Relaxed structures: P63/mcm Y5Si3(0001) on P63/mmc Sr(0001)

1 cell of Y5Si3(0001) on 4 of Sr(0001), with [2-1-10] along [11-20]; the film is strained by +1.4% and +1.4% in the plane and −0.8% along its normal. The learned potential PET-MAD placed the film on the substrate, for up to three pairs of terminations. DFT then relaxed up to 6 Å on each side of the interface, with the rest of the substrate held and the rest of the film rigid, and the same atoms of each slab alone.

The interface (12 Si, 16 Sr and 20 Y atoms), relaxed in r2SCAN+rVV10:
48
Lattice="8.5509 0 0 -4.2755 7.4053 0 0 0 38.4" pbc="T T F"
Sr 0.009 2.471 7.155
Sr 4.285 2.471 7.155
Sr -2.129 6.174 7.155
Sr 2.147 6.174 7.155
Sr 2.146 1.243 10.603
Sr 6.421 1.243 10.603
Sr 0.008 4.946 10.603
Sr 4.284 4.946 10.603
Sr -0.062 2.49 14.032
Sr 2.204 6.138 13.99
Sr 4.165 2.372 14.139
Sr -2.212 6.131 14.155
Sr 0.184 5.136 17.34
Sr 6.358 1.139 17.398
Sr 1.611 1.143 17.941
Sr 4.467 4.448 17.954
Si 2.361 3.331 20.305
Si -2.612 6.203 20.323
Y 3.978 0.599 20.53
Si 6.644 1.686 20.493
Y 2.773 6.237 20.532
Y -0.424 4.253 20.601
Y 0.764 1.233 21.743
Y 4.914 3.76 21.749
Si 4.057 6.202 23.448
Y 6.054 0.66 23.512
Si 3.3 1.7 23.453
Si -0.969 3.31 23.453
Y 1.752 4.378 23.503
Y -1.404 6.199 23.503
Y 0.703 1.269 25.027
Y 4.979 3.737 25.026
Y 3.928 0.621 26.566
Si 6.644 1.68 26.632
Si 2.369 3.327 26.63
Y -0.349 4.383 26.565
Si -2.62 6.206 26.629
Y 2.808 6.205 26.562
Y 0.705 1.265 28.18
Y 4.982 3.736 28.18
Y 6.036 0.631 29.586
Y 1.76 4.378 29.58
Y -1.408 6.205 29.587
Si -1.01 3.235 29.848
Si 3.264 1.768 29.858
Si 4.132 6.203 29.862
Y 0.696 1.28 31.282
Y 4.978 3.728 31.283

The strained slab of P63/mcm Y5Si3(0001) alone (12 Si and 20 Y atoms), relaxed in r2SCAN+rVV10:
32
Lattice="8.5509 0 0 -4.2755 7.4053 0 0 0 24" pbc="T T F"
Y 3.826 0.756 6.574
Si 2.287 3.413 6.626
Y -0.453 4.224 6.565
Si -2.525 6.191 6.625
Y 2.955 6.196 6.573
Si 6.567 1.573 6.655
Y 0.693 1.253 7.82
Y 4.952 3.731 7.819
Y 6.018 0.622 9.573
Si 3.284 1.7 9.575
Si -0.996 3.282 9.558
Y 1.738 4.363 9.552
Y -1.427 6.191 9.552
Si 4.044 6.199 9.575
Y 0.684 1.257 11.142
Y 4.96 3.725 11.141
Y 3.909 0.609 12.681
Si 6.625 1.669 12.747
Si 2.349 3.315 12.745
Y -0.368 4.371 12.681
Si -2.639 6.194 12.744
Y 2.789 6.193 12.678
Y 0.686 1.253 14.295
Y 4.963 3.724 14.295
Y 6.017 0.619 15.701
Y 1.741 4.367 15.695
Y -1.427 6.194 15.703
Si 3.245 1.756 15.973
Si -1.03 3.223 15.963
Si 4.112 6.191 15.977
Y 0.676 1.269 17.398
Y 4.959 3.717 17.398

The interface (12 Si, 16 Sr and 20 Y atoms), relaxed in r2SCAN+rVV10:
48
Lattice="8.5509 0 0 -4.2755 7.4053 0 0 0 38.4" pbc="T T F"
Sr 0.009 2.471 7.082
Sr 4.285 2.471 7.082
Sr -2.129 6.174 7.082
Sr 2.147 6.174 7.082
Sr 2.146 1.243 10.53
Sr 6.421 1.243 10.53
Sr 0.008 4.946 10.53
Sr 4.284 4.946 10.53
Sr 2.15 6.177 13.706
Sr 4.374 2.252 14.131
Sr -2.357 6.193 14.134
Sr 0.136 2.662 14.155
Sr 7.084 0.888 17.246
Sr 3.64 4.5 17.222
Sr -0.069 5.701 17.228
Sr 2.122 1.224 18.426
Y 6.403 3.704 19.042
Si -0.491 1.723 20.479
Si 3.861 3.251 20.483
Si -1.268 6.129 20.496
Y 5.344 0.572 20.65
Y 1.098 4.342 20.643
Y 4.227 6.185 20.65
Y 2.13 1.23 22.007
Y 6.401 3.696 22.116
Y 7.458 0.595 23.709
Si 4.711 1.653 23.667
Si 0.475 3.27 23.664
Y 3.182 4.349 23.7
Si -3.073 6.179 23.658
Y 0.028 6.164 23.702
Y 2.127 1.23 25.254
Y 6.403 3.697 25.253
Y 5.346 0.586 26.794
Si -0.519 1.656 26.844
Si 3.825 3.31 26.845
Y 1.075 4.338 26.794
Si -1.192 6.127 26.843
Y 4.238 6.168 26.793
Y 2.129 1.228 28.292
Y 6.402 3.696 28.558
Y 7.426 0.66 29.762
Y 3.263 4.331 29.762
Y -0.029 6.103 29.767
Si 4.614 1.568 29.915
Si 0.588 3.208 29.916
Si -3.094 6.307 29.915
Y 2.128 1.231 31.349

The strained slab of P63/mcm Y5Si3(0001) alone (12 Si and 20 Y atoms), relaxed in r2SCAN+rVV10:
32
Lattice="8.5509 0 0 -4.2755 7.4053 0 0 0 25.6" pbc="T T F"
Y 6.401 3.709 6.634
Si -0.617 1.71 8.062
Si 3.911 3.37 8.085
Si -1.19 6.035 8.094
Y 5.251 0.642 8.274
Y 1.076 4.239 8.294
Y 4.333 6.231 8.28
Y 2.132 1.235 9.509
Y 6.405 3.698 9.743
Si 4.706 1.646 11.206
Si 0.498 3.277 11.21
Si -3.078 6.198 11.199
Y 7.463 0.606 11.259
Y 3.199 4.343 11.259
Y 0.011 6.171 11.263
Y 2.131 1.234 12.804
Y 6.407 3.702 12.803
Y 5.35 0.59 14.345
Y 1.079 4.342 14.344
Y 4.242 6.172 14.343
Si -0.515 1.66 14.394
Si 3.829 3.314 14.396
Si -1.188 6.132 14.394
Y 2.133 1.232 15.842
Y 6.406 3.7 16.108
Y 7.43 0.664 17.313
Y 3.267 4.335 17.313
Y -0.025 6.108 17.317
Si 4.618 1.572 17.465
Si 0.592 3.212 17.467
Si -3.09 6.311 17.465
Y 2.132 1.235 18.899

The interface (12 Si, 16 Sr and 20 Y atoms), relaxed in r2SCAN+rVV10:
48
Lattice="8.5509 0 0 -4.2755 7.4053 0 0 0 38.4" pbc="T T F"
Sr 0.009 2.471 7.305
Sr 4.285 2.471 7.305
Sr -2.129 6.174 7.305
Sr 2.147 6.174 7.305
Sr 2.146 1.243 10.753
Sr 6.421 1.243 10.753
Sr 0.008 4.946 10.753
Sr 4.284 4.946 10.753
Sr 4.312 2.495 14.155
Sr 2.12 6.121 14.217
Sr -0.033 2.523 14.266
Sr -2.077 6.249 14.264
Sr 4.415 5.007 17.527
Sr 6.388 1.037 17.595
Sr 2.177 1.56 17.605
Sr -0.167 4.971 18.553
Y 0.3 0.139 20.293
Y 4.6 2.549 20.3
Si 5.444 5.052 21.711
Si 6.293 0.588 21.797
Si 2.031 2.081 21.777
Y 2.402 5.045 21.866
Y -0.745 6.885 21.944
Y -0.753 3.187 21.963
Y 0.331 0.077 23.388
Y 4.579 2.618 23.386
Si 2.916 0.545 24.957
Si 7.203 2.16 24.961
Y 1.372 3.226 25.009
Y -1.777 5.046 25.037
Si 3.669 5.046 24.972
Y 1.382 6.884 25.003
Y 0.316 0.112 26.571
Y 4.592 2.579 26.57
Si 6.255 0.518 28.144
Si 1.981 2.173 28.143
Y -0.75 3.2 28.12
Y 2.453 5.048 28.121
Si 5.548 5.048 28.14
Y -0.75 6.897 28.119
Y 0.318 0.108 29.844
Y 4.59 2.578 29.844
Si 3 0.395 31.045
Si -1.275 2.289 31.041
Si 3.495 5.046 31.047
Y 1.467 3.055 31.108
Y -1.989 5.045 31.103
Y 1.468 7.046 31.105

The strained slab of P63/mcm Y5Si3(0001) alone (12 Si and 20 Y atoms), relaxed in r2SCAN+rVV10:
32
Lattice="8.5509 0 0 -4.2755 7.4053 0 0 0 24" pbc="T T F"
Y 0.351 0.087 6.543
Y 4.563 2.591 6.543
Si 6.295 0.58 7.934
Si 2.017 2.122 7.954
Si 5.493 5.052 7.955
Y -0.764 3.164 8.336
Y 2.501 5.064 8.309
Y -0.751 6.942 8.31
Y 0.338 0.125 9.664
Y 4.603 2.6 9.664
Si 2.935 0.547 11.239
Si 3.67 5.06 11.239
Si 7.218 2.18 11.251
Y 1.387 3.233 11.333
Y -1.781 5.061 11.334
Y 1.389 6.893 11.321
Y 0.326 0.118 12.858
Y 4.602 2.586 12.857
Si 6.264 0.525 14.431
Si 1.99 2.179 14.429
Y -0.74 3.207 14.407
Y 2.462 5.054 14.408
Si 5.558 5.054 14.427
Y -0.74 6.904 14.406
Y 0.327 0.115 16.13
Y 4.599 2.585 16.131
Si 3.01 0.401 17.332
Si -1.265 2.296 17.328
Si 3.505 5.053 17.333
Y 1.477 3.061 17.394
Y -1.979 5.052 17.39
Y 1.478 7.052 17.392
